Relaxed surfaces of AgAu9Cu12Pd2 (P4mm)

Miller indices refer to the conventional cell with roughly a = 5.7 Å, c = 10.6 Å. A slab's termination, or an adsorbate's site, needn't be the most stable one. Unless it was free, the lattice is the bulk crystal's, which may come from another functional.

A (001) slab (AgAu9Cu12Pd2), relaxed in RPBE with the first 12 atoms held:
24
Lattice="5.7594 0 0 0 5.7594 0 0 0 23.2231" pbc="T T F"
Ag 0 0 5.906
Au 2.88 2.88 5.976
Au 2.88 0 6.055
Au 0 2.88 6.055
Cu 1.452 1.452 7.817
Cu 4.307 1.452 7.817
Cu 1.452 4.307 7.817
Cu 4.307 4.307 7.817
Au 0 0 9.566
Pd 2.88 0 9.623
Pd 0 2.88 9.623
Au 2.88 2.88 9.67
Cu 1.418 1.418 11.396
Cu 4.342 1.418 11.396
Cu 1.418 4.342 11.396
Cu 4.342 4.342 11.396
Cu 2.88 2.88 12.928
Cu 0 0 12.98
Cu 2.88 0 12.952
Cu 0 2.88 12.952
Au 1.444 1.444 14.765
Au 4.315 1.444 14.765
Au 1.444 4.315 14.765
Au 4.315 4.315 14.765

A (001) slab with O added as an adsorbate (Ag2Au18Cu24OPd4), relaxed in RPBE with the first 24 atoms held:
49
Lattice="5.7594 5.7594 0 -5.7594 5.7594 0 0 0 23.2231" pbc="T T F"
Au -1.444 1.444 5.958
Au 1.444 1.444 5.958
Au -4.315 4.315 5.958
Au -1.444 4.315 5.958
Au 1.444 4.315 5.958
Au 4.315 4.315 5.958
Au -1.444 7.204 5.958
Au 1.444 7.204 5.958
Cu 0 0 7.74
Cu 0 5.759 7.74
Cu -2.88 2.88 7.793
Cu 0 2.88 7.77
Cu 2.88 2.88 7.793
Cu -2.88 5.759 7.77
Cu 2.88 5.759 7.77
Cu 0 8.639 7.77
Cu -1.417 1.417 9.324
Cu 1.417 1.417 9.324
Cu -4.342 4.342 9.324
Cu -1.417 4.342 9.324
Cu 1.417 4.342 9.324
Cu 4.342 4.342 9.324
Cu -1.417 7.177 9.324
Cu 1.417 7.177 9.324
Au 2.879 8.638 11.047
Pd 0.005 2.884 11.116
Au 2.879 2.879 11.055
Pd -2.88 5.764 11.061
Pd 2.88 5.763 11.06
Pd -0.005 8.644 11.115
Au -5.756 5.755 11.163
Au -0.003 5.754 11.162
Cu 1.505 4.31 12.909
Cu 4.253 4.311 12.906
Cu -4.241 4.359 12.908
Cu -1.517 4.358 12.906
Cu -4.245 7.196 12.917
Cu -1.511 7.196 12.913
Cu 1.454 7.198 12.874
Cu 4.303 7.198 12.874
Au -0.023 2.902 14.58
Au 0.023 8.664 14.578
Au 2.877 5.8 14.675
Au 2.879 8.602 14.716
Au -2.881 5.667 14.831
Ag 0.02 5.774 14.801
Ag 5.736 5.774 14.795
Au 2.879 3.035 14.912
O -2.828 7.189 16.206

A (001) slab with O added as an adsorbate (Ag2Au18Cu24OPd4), relaxed in RPBE with the first 24 atoms held:
49
Lattice="5.7594 5.7594 0 -5.7594 5.7594 0 0 0 23.2231" pbc="T T F"
Ag 0 0 5.906
Ag 0 5.759 5.906
Au -2.88 2.88 5.976
Au 2.88 2.88 5.976
Au 0 2.88 6.055
Au -2.88 5.759 6.055
Au 2.88 5.759 6.055
Au 0 8.639 6.055
Cu -1.452 1.452 7.817
Cu 1.452 1.452 7.817
Cu -4.307 4.307 7.817
Cu -1.452 4.307 7.817
Cu 1.452 4.307 7.817
Cu 4.307 4.307 7.817
Cu -1.452 7.212 7.817
Cu 1.452 7.212 7.817
Au 0 0 9.566
Pd 0 2.88 9.623
Pd -2.88 5.759 9.623
Au 0 5.759 9.566
Pd 2.88 5.759 9.623
Pd 0 8.639 9.623
Au -2.88 2.88 9.67
Au 2.88 2.88 9.67
Cu -1.408 1.421 11.383
Cu 1.408 1.421 11.383
Cu -1.434 4.329 11.423
Cu 1.434 4.329 11.423
Cu -4.329 4.354 11.424
Cu 4.329 4.354 11.424
Cu -1.416 7.178 11.372
Cu 1.416 7.178 11.372
Cu 0 8.624 12.923
Cu 0 0.071 13.012
Cu 0 2.825 12.978
Cu -2.9 5.834 12.968
Cu 0 5.777 12.951
Cu 2.9 5.834 12.968
Cu -2.899 8.569 12.95
Cu 2.899 8.569 12.95
Au -1.451 4.348 14.699
Au 1.451 4.348 14.699
Au -1.444 10.052 14.699
Au 1.444 10.052 14.699
Au -1.406 7.205 14.787
Au 1.406 7.205 14.787
Au -4.199 7.208 14.947
Au 4.199 7.208 14.947
O 0 1.458 16.285

A (001) slab with O added as an adsorbate (Ag2Au18Cu24OPd4), relaxed in RPBE with the first 24 atoms held:
49
Lattice="5.7594 5.7594 0 -5.7594 5.7594 0 0 0 23.2231" pbc="T T F"
Au -1.444 1.444 5.958
Au 1.444 1.444 5.958
Au -4.315 4.315 5.958
Au -1.444 4.315 5.958
Au 1.444 4.315 5.958
Au 4.315 4.315 5.958
Au -1.444 7.204 5.958
Au 1.444 7.204 5.958
Cu 0 0 7.74
Cu 0 5.759 7.74
Cu -2.88 2.88 7.793
Cu 0 2.88 7.77
Cu 2.88 2.88 7.793
Cu -2.88 5.759 7.77
Cu 2.88 5.759 7.77
Cu 0 8.639 7.77
Cu -1.417 1.417 9.324
Cu 1.417 1.417 9.324
Cu -4.342 4.342 9.324
Cu -1.417 4.342 9.324
Cu 1.417 4.342 9.324
Cu 4.342 4.342 9.324
Cu -1.417 7.177 9.324
Cu 1.417 7.177 9.324
Au -0.009 0.009 11.147
Au -2.871 2.871 11.059
Pd 0.001 2.881 11.088
Pd -2.87 5.767 11.081
Pd 2.878 5.758 11.088
Au -2.877 8.636 11.065
Pd -0.008 8.63 11.081
Au -0.003 5.762 11.155
Cu -4.3 4.3 12.841
Cu -1.45 1.45 12.936
Cu -1.471 4.316 12.901
Cu 1.448 4.312 12.88
Cu -4.302 7.189 12.886
Cu 1.443 7.231 12.901
Cu -1.429 10.061 12.886
Cu -1.444 7.203 12.962
Au 0.035 2.892 14.647
Au 2.867 5.725 14.647
Au 2.867 2.892 14.726
Au -2.888 5.773 14.684
Au -0.014 8.648 14.684
Au -2.801 2.801 14.789
Ag 0.004 5.755 14.815
Ag -0.038 0.038 14.879
O -4.228 4.228 15.805

A (001) slab with O2H added as an adsorbate (Ag2Au18Cu24HO2Pd4), relaxed in RPBE with the first 24 atoms held:
51
Lattice="5.7594 5.7594 0 -5.7594 5.7594 0 0 0 23.2231" pbc="T T F"
Au -1.444 1.444 5.958
Au 1.444 1.444 5.958
Au -4.315 4.315 5.958
Au -1.444 4.315 5.958
Au 1.444 4.315 5.958
Au 4.315 4.315 5.958
Au -1.444 7.204 5.958
Au 1.444 7.204 5.958
Cu 0 0 7.74
Cu 0 5.759 7.74
Cu -2.88 2.88 7.793
Cu 0 2.88 7.77
Cu 2.88 2.88 7.793
Cu -2.88 5.759 7.77
Cu 2.88 5.759 7.77
Cu 0 8.639 7.77
Cu -1.417 1.417 9.324
Cu 1.417 1.417 9.324
Cu -4.342 4.342 9.324
Cu -1.417 4.342 9.324
Cu 1.417 4.342 9.324
Cu 4.342 4.342 9.324
Cu -1.417 7.177 9.324
Cu 1.417 7.177 9.324
Au 0.001 0.007 11.136
Au -2.879 2.885 11.078
Pd 0 2.872 11.063
Au 2.879 2.884 11.078
Pd -2.878 5.754 11.113
Au 0.001 5.756 11.136
Pd 2.877 5.752 11.11
Pd 0.001 8.64 11.063
Cu -1.4 1.464 12.915
Cu 1.395 1.467 12.919
Cu -1.372 4.259 12.916
Cu 1.375 4.257 12.92
Cu -1.425 7.218 12.88
Cu 1.431 7.215 12.881
Cu -1.397 10.086 12.906
Cu 1.397 10.088 12.908
Au -2.854 5.755 14.59
Au 2.859 5.752 14.595
Au -2.843 8.643 14.699
Au 0.003 8.613 14.683
Au 2.85 8.643 14.693
Au 0.008 2.917 14.806
Ag 0.003 5.78 14.838
Ag 0.006 11.44 14.941
O -0.23 1.533 16.618
O 0.914 1.517 17.542
H 0.58 2.125 18.229

A (001) slab with O2H added as an adsorbate (Ag2Au18Cu24HO2Pd4), relaxed in RPBE with the first 24 atoms held:
51
Lattice="5.7594 5.7594 0 -5.7594 5.7594 0 0 0 23.2231" pbc="T T F"
Ag 0 0 5.906
Ag 0 5.759 5.906
Au -2.88 2.88 5.976
Au 2.88 2.88 5.976
Au 0 2.88 6.055
Au -2.88 5.759 6.055
Au 2.88 5.759 6.055
Au 0 8.639 6.055
Cu -1.452 1.452 7.817
Cu 1.452 1.452 7.817
Cu -4.307 4.307 7.817
Cu -1.452 4.307 7.817
Cu 1.452 4.307 7.817
Cu 4.307 4.307 7.817
Cu -1.452 7.212 7.817
Cu 1.452 7.212 7.817
Au 0 0 9.566
Pd 0 2.88 9.623
Pd -2.88 5.759 9.623
Au 0 5.759 9.566
Pd 2.88 5.759 9.623
Pd 0 8.639 9.623
Au -2.88 2.88 9.67
Au 2.88 2.88 9.67
Cu -1.419 1.432 11.412
Cu -1.421 4.329 11.413
Cu 1.42 4.342 11.372
Cu -4.34 4.354 11.378
Cu -4.34 7.164 11.376
Cu -1.42 7.19 11.412
Cu 1.419 7.178 11.369
Cu -1.419 10.086 11.413
Cu 2.813 2.848 12.938
Cu 0.065 2.856 12.949
Cu 0.024 5.762 12.95
Cu 2.859 5.762 12.922
Cu 2.815 8.665 12.937
Cu -5.712 5.761 12.99
Cu -2.926 5.762 12.962
Cu 0.063 8.659 12.951
Au -1.416 4.309 14.692
Au 4.293 4.31 14.693
Au -1.417 7.209 14.699
Au 4.293 7.208 14.695
Au 1.445 4.352 14.785
Au 1.445 7.168 14.793
Au 1.448 10 14.845
Au 1.443 1.517 14.859
O -4.527 5.773 16.612
O -3.376 5.732 17.527
H -3.711 6.318 18.234

A (001) slab with O2H added as an adsorbate (Ag2Au18Cu24HO2Pd4), relaxed in RPBE with the first 24 atoms held:
51
Lattice="5.7594 5.7594 0 -5.7594 5.7594 0 0 0 23.2231" pbc="T T F"
Au -1.444 1.444 5.958
Au 1.444 1.444 5.958
Au -4.315 4.315 5.958
Au -1.444 4.315 5.958
Au 1.444 4.315 5.958
Au 4.315 4.315 5.958
Au -1.444 7.204 5.958
Au 1.444 7.204 5.958
Cu 0 0 7.74
Cu 0 5.759 7.74
Cu -2.88 2.88 7.793
Cu 0 2.88 7.77
Cu 2.88 2.88 7.793
Cu -2.88 5.759 7.77
Cu 2.88 5.759 7.77
Cu 0 8.639 7.77
Cu -1.417 1.417 9.324
Cu 1.417 1.417 9.324
Cu -4.342 4.342 9.324
Cu -1.417 4.342 9.324
Cu 1.417 4.342 9.324
Cu 4.342 4.342 9.324
Cu -1.417 7.177 9.324
Cu 1.417 7.177 9.324
Pd -0.002 2.88 11.063
Pd -2.886 5.759 11.108
Pd 2.876 5.76 11.113
Au -2.875 8.639 11.05
Pd -0.009 8.639 11.064
Au 2.877 8.64 11.05
Au -5.755 5.759 11.164
Au 0.007 5.759 11.164
Cu -1.44 1.467 12.879
Cu 1.457 1.5 12.903
Cu -1.443 4.298 12.877
Cu 1.462 4.259 12.906
Cu -1.437 7.26 12.916
Cu 1.406 7.272 12.906
Cu -1.433 10.013 12.922
Cu 1.402 10.011 12.909
Au -2.89 5.741 14.593
Au 2.87 5.783 14.594
Au -2.841 2.884 14.747
Au -0.035 2.884 14.684
Ag -0.001 0.025 14.793
Au 2.785 2.884 14.826
Ag -0.002 5.742 14.786
Au 0.073 8.644 14.777
O -1.39 8.425 16.565
O -1.287 9.576 17.479
H -1.917 9.295 18.171
